Relaxed structures: amorphous Ge29Sb19Te52

A learned potential made each cell by melting and quenching, and DFT then relaxed it at 0 K.

A cell of the glass, with its volume free (Ge28Sb18Te50), relaxed in r2SCAN+rVV10:
96
Lattice="14.498 0 0 0 14.498 0 0 0 14.498" pbc="T T T"
Sb 3.472 1.238 0.038
Sb 11.748 7.564 0.166
Sb 11.58 10.481 0.174
Ge 6.509 1.807 0.445
Ge 0.798 4.864 0.507
Te 11.333 4.181 0.628
Ge 14.088 13.283 0.56
Te 5.536 7.988 1.008
Te 12.117 0.387 1.083
Ge 8.893 4.993 1.097
Te 9.076 7.62 1.051
Ge 3.16 7.047 1.423
Te 6.128 12.502 1.442
Ge 1.728 14.23 1.44
Te 3.162 4.376 1.545
Te 13.685 11.072 1.965
Te 8.666 1.374 2.131
Ge 4.095 10.526 2.057
Ge 14.161 7.955 2.375
Te 0.858 1.743 2.853
Te 14.26 5.289 2.961
Ge 11.562 5.013 3.185
Te 5.034 1.805 3.307
Te 9.294 11.285 3.435
Te 2.759 12.787 3.394
Te 2.204 8.306 3.542
Sb 8.603 3.914 3.556
Ge 12.572 0.297 3.697
Sb 5.783 4.51 3.811
Ge 6.976 14.369 3.794
Ge 10.455 13.511 4.481
Te 12.088 2.763 4.69
Te 5.821 7.988 4.668
Te 12.726 8.326 4.722
Sb 0.044 12.665 4.701
Ge 2.691 1.312 4.837
Sb 8.53 7.128 4.842
Sb 5.855 10.904 5.074
Te 2.629 3.957 5.555
Sb 9.838 9.635 5.744
Sb 0.54 9.873 5.698
Te 8.733 0.342 6.053
Te 11.867 12.122 6.288
Ge 9.931 2.84 6.453
Te 6.569 4.147 6.531
Te 4.908 0.061 6.746
Te 3.482 10.738 6.703
Ge 0.162 4.506 6.823
Te 0.898 14.383 6.894
Ge 7.003 6.919 7.143
Te 7.645 10.653 7.253
Te 11.351 5.617 7.491
Te 0.927 7.024 7.497
Ge 4.145 3.24 7.686
Ge 12.769 8.114 8.148
Te 11.978 1.689 8.174
Ge 3.128 13.143 8.324
Te 0.051 10.58 8.471
Te 3.967 5.903 8.57
Sb 13.288 13.242 8.608
Ge 9.157 6.71 8.86
Sb 4.967 8.923 8.943
Sb 6.78 14.376 8.893
Te 1.093 3.381 9.16
Te 10.172 9.131 9.251
Te 7.984 2.465 9.359
Ge 10.123 1.115 9.941
Ge 12.053 4.974 9.99
Te 5.428 11.604 9.952
Te 10.003 13.012 10.125
Ge 1.789 6.136 10.206
Ge 13.28 2.754 10.411
Te 2.542 9.047 10.487
Te 4.54 0.471 10.621
Sb 5.747 4.985 10.619
Te 13.27 7.191 10.827
Te 0.818 13.877 11.098
Te 6.64 7.654 11.16
Te 9.819 5.417 11.37
Ge 10.845 7.949 11.891
Sb 2.252 2.168 12.009
Te 10.731 1.827 12.366
Te 3.577 4.839 12.393
Te 13.244 10.45 12.365
Ge 5.86 10.962 12.429
Ge 10.994 13.678 12.555
Ge 13.446 13.02 12.673
Te 7.408 0.177 12.836
Sb 4.154 8.865 12.906
Te 8.449 10.565 12.856
Te 14.278 3.148 13.283
Sb 4.922 13.31 13.468
Te 6.956 4.314 14.038
Te 1.203 7.331 14.095
Te 2.62 10.95 14.284
Sb 9.042 12.876 14.399

A cell of the glass, with its volume free (Ge30Sb20Te54), relaxed in r2SCAN+rVV10:
104
Lattice="15.0948 0 0 0 15.0948 0 0 0 15.0948" pbc="T T T"
Te 7.115 8.259 0.115
Te 3.834 3.683 0.48
Te 13.886 10.59 0.498
Ge 11.171 4.16 0.616
Ge 6.538 3.224 0.769
Sb 3.816 6.915 0.941
Te 11.066 7.63 1.085
Sb 8.895 10.112 1.238
Ge 8.712 14.651 1.162
Te 13.682 3.369 1.514
Te 6.69 12.054 1.654
Te 9.6 2.212 1.755
Te 1.274 6.259 1.932
Ge 3.305 0.968 1.967
Te 3.254 9.649 1.995
Te 14.482 14.443 1.952
Sb 1.385 12.416 2.229
Ge 11.816 0.713 2.455
Te 6.062 1.072 2.49
Te 7.3 5.148 2.668
Te 10.387 13.501 3.031
Ge 5.397 6.979 3.121
Te 2.99 3.186 3.625
Ge 5.052 11.199 3.618
Te 8.943 9.258 3.93
Ge 13.138 3.763 4.022
Te 2.897 14.148 3.998
Te 13.939 8.174 4.069
Ge 6.36 9.094 4.138
Ge 12.868 10.665 4.132
Te 10.969 5.222 4.208
Sb 0.399 0.622 4.385
Ge 5.165 2.235 4.703
Te 0.352 11.436 4.753
Te 12.361 1.468 5.002
Te 4.043 6.521 5.44
Sb 6.584 4.383 5.463
Te 0.125 4.516 5.482
Ge 9.435 12.462 5.494
Te 6.751 13.11 5.482
Ge 12.185 7.081 5.578
Sb 13.936 13.678 5.704
Te 8.679 2.413 5.899
Ge 5.733 8.334 6.459
Te 12.721 10.572 6.95
Sb 6.02 0.858 6.95
Te 8.801 6.463 6.956
Te 4.182 10.56 7.026
Ge 13.531 5.677 7.083
Te 1.866 1.812 7.183
Ge 10.873 8.512 7.168
Te 0.931 8.636 7.239
Te 10.278 14.27 7.435
Ge 9.517 4.069 7.774
Te 8.479 10.178 7.757
Ge 6.382 11.958 7.89
Te 3.547 14.796 7.937
Te 12.089 3.718 8.099
Te 5.649 3.493 8.227
Te 0.21 13.373 8.222
Ge 11.266 12.159 8.543
Ge 3.03 3.951 8.739
Ge 7.01 7.839 8.669
Sb 14.691 7.012 9.087
Sb 14.813 1.299 9.259
Sb 2.703 9.562 9.29
Te 12.002 7.956 9.58
Sb 6.435 14.116 9.584
Te 4.034 7.132 9.671
Ge 13.219 12.924 9.826
Ge 9.957 10.607 10.055
Te 8.893 3.541 10.258
Te 14.922 3.896 10.525
Te 3.764 2.335 10.91
Sb 8.599 12.858 10.943
Te 2.222 13.275 10.975
Te 12.687 0.073 11.12
Ge 1.608 0.754 11.148
Sb 11.249 4.904 11.142
Te 6.134 9.79 11.067
Te 13.682 11.013 11.512
Sb 9.5 0.223 12.272
Ge 4.687 7.765 12.278
Sb 5.25 13.891 12.306
Te 9.582 6.968 12.43
Te 6.236 5.464 12.456
Te 1.971 5.958 12.787
Te 13.804 7.146 12.936
Te 2.456 9.919 12.944
Ge 3.999 4.257 12.99
Sb 6.983 11.611 13.021
Te 11.705 2.945 13.313
Sb 14.878 3.946 13.35
Te 6.97 0.816 13.402
Ge 1.693 12.342 13.354
Te 0.938 1.203 13.625
Sb 11.578 8.723 13.661
Ge 14.339 12.344 13.689
Sb 13.215 14.847 13.981
Te 10.477 13.58 14.328
Sb 0.679 8.222 14.83
Ge 4.698 10.812 15.034
Te 3.492 13.316 15.008
Ge 8.968 6.179 15.054

A cell of the glass, with its volume free (Ge28Sb18Te50), relaxed in r2SCAN+rVV10:
96
Lattice="14.6302 0 0 0 14.6302 0 0 0 14.6302" pbc="T T T"
Sb 10.111 5.033 0.02
Te 1.531 1.984 0.101
Ge 11.596 0.717 0.291
Te 12.743 3.918 0.315
Ge 6.049 11.195 0.395
Te 11.415 7.616 0.548
Te 5.955 13.852 0.905
Te 4.496 7.438 1.053
Te 10.353 12.837 1.126
Ge 0.731 9.297 1.276
Sb 2.153 14.015 1.341
Ge 3.338 3.296 1.452
Te 0.401 6.662 1.891
Ge 12.899 12.369 1.888
Te 7.711 9.946 2.047
Sb 7.597 1.276 2.131
Ge 2.858 5.685 2.146
Te 2.687 10.8 2.122
Te 7.015 5.408 2.617
Te 13.243 9.946 2.722
Sb 9.603 4.327 2.803
Te 11.739 1.465 2.941
Te 4.308 1.777 3.33
Sb 9.266 13.976 3.538
Ge 13.099 13.986 3.679
Ge 0.864 14.561 3.679
Ge 7.498 11.9 3.872
Te 0.598 2.574 4.072
Te 10.712 6.413 4.459
Sb 7.381 8.139 4.614
Te 5.068 12.766 4.6
Te 3.354 5.435 4.734
Te 4.659 8.789 4.743
Ge 13.076 4.755 4.811
Sb 6.2 4.101 5.047
Te 11.633 12.602 5.366
Ge 2.913 2.791 5.465
Te 8.959 2.902 5.857
Te 1.612 13.446 5.912
Te 14.421 6.853 6.046
Te 8.31 10.537 6.01
Sb 13.686 10.916 6.421
Sb 14.213 0.923 6.546
Ge 9.785 5.348 6.878
Te 7.108 6.255 6.868
Te 12.367 3.415 7.147
Sb 7.334 14.214 7.06
Te 11.454 9.199 7.296
Te 2.2 9.901 7.252
Sb 5.557 11.931 7.334
Te 5.437 1.628 7.546
Sb 4.585 8.522 7.616
Te 3.49 5.732 8.142
Ge 12.614 6.934 8.239
Te 1.438 1.982 8.32
Ge 0.907 5.981 8.282
Sb 7.65 3.115 8.533
Te 12.098 14.219 8.463
Ge 14.324 3.858 8.875
Te 3.502 13.261 8.963
Sb 13.716 12.013 9.135
Sb 8.622 0.545 9.537
Te 8.425 7.881 9.643
Te 9.37 11.835 9.616
Ge 11.546 10.369 9.74
Ge 2.376 10.894 9.761
Te 0.003 7.774 9.948
Te 4.377 9.47 10.742
Te 5.805 4.112 10.833
Ge 11.972 0.211 11.047
Ge 5.292 12.187 10.966
Te 10.876 2.579 11.056
Ge 4.027 6.215 11.142
Ge 8.534 5.706 11.305
Te 11.424 6.267 11.349
Ge 10.329 8.694 11.253
Te 6.592 0.324 11.486
Sb 13.57 3.504 11.503
Te 14.431 0.813 11.764
Ge 10.238 13.108 11.85
Ge 0.985 11.571 11.985
Te 2.064 4.616 12.142
Sb 3.858 2.437 12.303
Te 7.395 11.11 12.784
Te 11.865 11.311 12.934
Te 3.375 12.685 12.938
Te 1.072 9.093 13.268
Ge 8.142 13.731 13.373
Ge 5.21 6.058 13.505
Sb 13.414 6.388 13.587
Te 7.65 7.053 13.553
Ge 9.845 9.535 13.656
Ge 3.747 10.195 14.282
Te 9.127 1.82 14.458
Te 5.453 3.439 14.454
Te 14.462 13.055 14.556

A cell of the glass, with its volume free (Ge30Sb20Te54), relaxed in r2SCAN+rVV10:
104
Lattice="15.1014 0 0 0 15.1014 0 0 0 15.1014" pbc="T T T"
Te 1.152 9.387 0.126
Ge 4.294 1.56 0.344
Te 6.797 2.613 0.554
Sb 4.567 5.574 0.612
Sb 7.811 11.325 0.682
Te 10.571 11.536 0.714
Ge 14.966 6.626 1.281
Sb 4.772 9.61 1.411
Te 7.443 8.648 1.697
Ge 10.257 0.106 1.937
Ge 7.196 0.083 2.023
Te 13.017 0.213 1.976
Te 1.002 12.426 1.95
Te 3.508 3.407 2.179
Te 4.482 14.677 2.241
Te 12.934 8.308 2.287
Te 10.1 2.88 2.379
Te 14.224 4.207 2.428
Te 10.767 6.561 2.548
Ge 3.813 7.334 2.494
Sb 13.344 12.639 2.807
Ge 1.405 7.432 3.198
Te 7.501 12.478 3.299
Ge 10.245 12.587 3.322
Te 1.041 1.104 3.996
Sb 12.044 4.56 4.139
Te 5.647 6.273 4.08
Ge 4.38 1.437 4.295
Te 7.127 1.596 4.348
Te 0.817 9.656 4.541
Ge 1.544 13.624 4.592
Ge 13.517 0.955 4.737
Te 4.982 10.46 4.748
Sb 7.154 8.584 4.755
Te 1.484 5.51 4.987
Te 10.83 10.524 4.96
Te 13.894 13.444 5.51
Te 10.161 14.77 5.455
Te 12.718 7.093 5.801
Ge 7.487 14.446 5.915
Ge 2.898 9.356 6.118
Te 8.743 4.715 6.181
Te 3.962 14.431 6.222
Sb 1.022 2.681 6.689
Ge 2.059 7.116 6.917
Sb 11.088 12.49 6.987
Te 4.68 3.81 7.241
Te 5.756 7.715 7.378
Ge 14.687 7.822 7.429
Te 13.953 1.289 7.845
Sb 9.738 2.105 7.775
Ge 6.81 5.21 7.785
Ge 11.461 5.767 7.919
Te 13.771 10.288 7.858
Te 8.502 11.852 8.033
Te 2.347 11.078 8.051
Sb 5.012 12.112 8.104
Te 7.24 0.9 8.236
Te 9.76 7.886 8.211
Sb 2.862 0.968 8.262
Ge 3.181 5.549 8.513
Sb 0.598 14.352 8.86
Te 1.05 4.271 9.226
Te 11.057 15.074 9.494
Te 13.595 6.782 9.658
Ge 6.069 8.244 9.921
Ge 12.687 9.264 10.09
Sb 8.663 13.789 10.118
Ge 7.431 4.98 10.203
Te 4.425 13.916 10.232
Ge 8.308 7.258 10.317
Ge 10.212 9.99 10.277
Te 9.427 3.328 10.375
Ge 4.224 6.649 10.492
Te 5.775 10.728 10.716
Te 2.13 8.211 10.978
Ge 3.147 11.638 11.245
Sb 14.677 10.525 11.315
Sb 13.08 13.003 11.511
Te 0.679 0 11.571
Te 4.553 2.394 11.585
Te 13.015 3.047 11.86
Sb 11.477 5.418 11.905
Sb 1.597 2.649 12.08
Te 10.442 12.139 12.092
Sb 5.519 4.955 12.169
Te 9.347 8.455 12.38
Sb 7.872 1.505 13.286
Ge 4.248 14.843 13.262
Ge 2.481 7.863 13.523
Te 13.541 6.556 13.657
Te 6.744 14.072 13.8
Te 5.013 8.421 13.891
Ge 14.085 10.162 13.88
Te 9.621 4.8 13.968
Te 3.365 12.31 13.961
Te 10.446 0.589 14.239
Te 2.16 5.357 14.205
Te 13.847 12.802 14.32
Ge 13.743 3.722 14.419
Te 0.749 1.9 14.73
Sb 11.913 8.707 14.695
Ge 1.24 13.973 14.727
Ge 11.268 3.06 15.078

A cell of the glass, with its volume free (Ge30Sb20Te54), relaxed in r2SCAN+rVV10:
104
Lattice="14.8644 0 0 0 14.8644 0 0 0 14.8644" pbc="T T T"
Ge 13.013 12.448 0.045
Ge 3.972 9.842 0.16
Ge 0.641 12.835 0.245
Te 0.073 0.799 0.474
Ge 6.267 13.08 0.776
Ge 7.245 4.4 1.103
Ge 3.776 7.425 1.074
Te 12.224 10.197 1.186
Te 11.47 14.331 1.187
Sb 7.484 8.851 1.268
Te 3.649 14.128 1.322
Ge 2.594 1.736 1.375
Te 13.683 6.75 1.558
Ge 6.077 6.584 1.661
Te 12.44 3.105 2.126
Ge 14.742 9.366 2.347
Sb 8.624 0.993 2.383
Te 5.299 2.936 2.408
Sb 10.017 11.778 2.648
Te 4.66 10.626 2.731
Ge 13.5 0.614 2.766
Ge 14.779 4.595 2.771
Te 0.276 12.379 2.881
Te 7.609 13.435 3.338
Te 2.121 7.526 3.382
Te 8.996 9.213 3.726
Ge 10.55 2.344 3.831
Ge 12.055 6.856 3.844
Sb 2.961 12.72 3.756
Te 8.924 4.395 4.19
Sb 3.671 4.465 4.333
Te 5.936 6.523 4.272
Ge 7.127 2.325 4.433
Te 1.864 1.993 4.547
Te 13.214 9.166 4.84
Te 11.516 12.819 4.755
Ge 4.125 8.501 5.049
Te 13.923 5.237 5.293
Ge 0.334 7.597 5.514
Te 5.056 14.291 5.828
Te 11.82 1.464 6.029
Te 2.317 10.703 6.183
Te 0.441 14.24 6.426
Ge 3.471 1.367 6.547
Sb 6.832 9.764 6.537
Te 5.18 3.454 6.556
Ge 11.005 11.052 6.707
Sb 11.215 4.237 6.903
Sb 8.742 0.689 6.99
Sb 8.001 7.061 6.99
Te 10.736 7.282 7.329
Te 3.42 6.789 7.374
Ge 1.355 8.543 7.633
Te 8.521 11.709 7.607
Ge 1.205 12.268 7.955
Te 8.678 3.312 8.09
Ge 13.6 0.472 8.197
Te 14.843 2.955 8.306
Sb 6.486 14.281 8.386
Te 11.984 12.627 8.748
Te 5.241 10.177 8.92
Ge 2.905 1.059 9.06
Te 14.355 6.461 9.086
Te 14.263 10.515 9.06
Ge 10.148 14.512 9.104
Ge 12.649 4.25 9.271
Te 7.036 6.211 9.497
Te 3.172 13.278 9.573
Te 5.378 1.734 9.805
Ge 4.69 7.592 9.756
Sb 12.247 8.22 9.982
Te 11.369 1.747 10.345
Ge 1.222 2.288 10.622
Te 3.184 4.82 10.558
Te 9.427 9.482 10.697
Sb 10.578 5.51 10.948
Te 8.333 13.897 10.901
Te 14.535 14.81 10.974
Te 2.392 8.895 11.089
Sb 9.037 3.032 11.391
Sb 6.795 10.83 11.523
Sb 1.001 6.497 11.641
Ge 8.378 7.239 11.873
Sb 0.234 10.626 11.991
Sb 1.786 13.17 12.268
Ge 5.276 14.832 12.322
Te 12.132 12.349 12.434
Te 14.151 3.718 12.722
Te 13.188 8.018 12.74
Te 6.002 8.379 12.726
Ge 3.924 4.163 13.023
Sb 12.663 1.309 13.075
Te 4.554 12.064 13.148
Te 6.455 4.565 13.302
Sb 10.714 9.841 13.346
Te 3.227 1.616 13.402
Ge 9.552 13.967 13.364
Sb 11.842 5.312 13.539
Te 10.16 2.843 14.072
Te 8.448 11.627 14.21
Te 7.127 0.495 14.275
Te 2.394 5.548 14.658
Te 9.45 7.352 14.692
Te 1.317 9.928 14.759
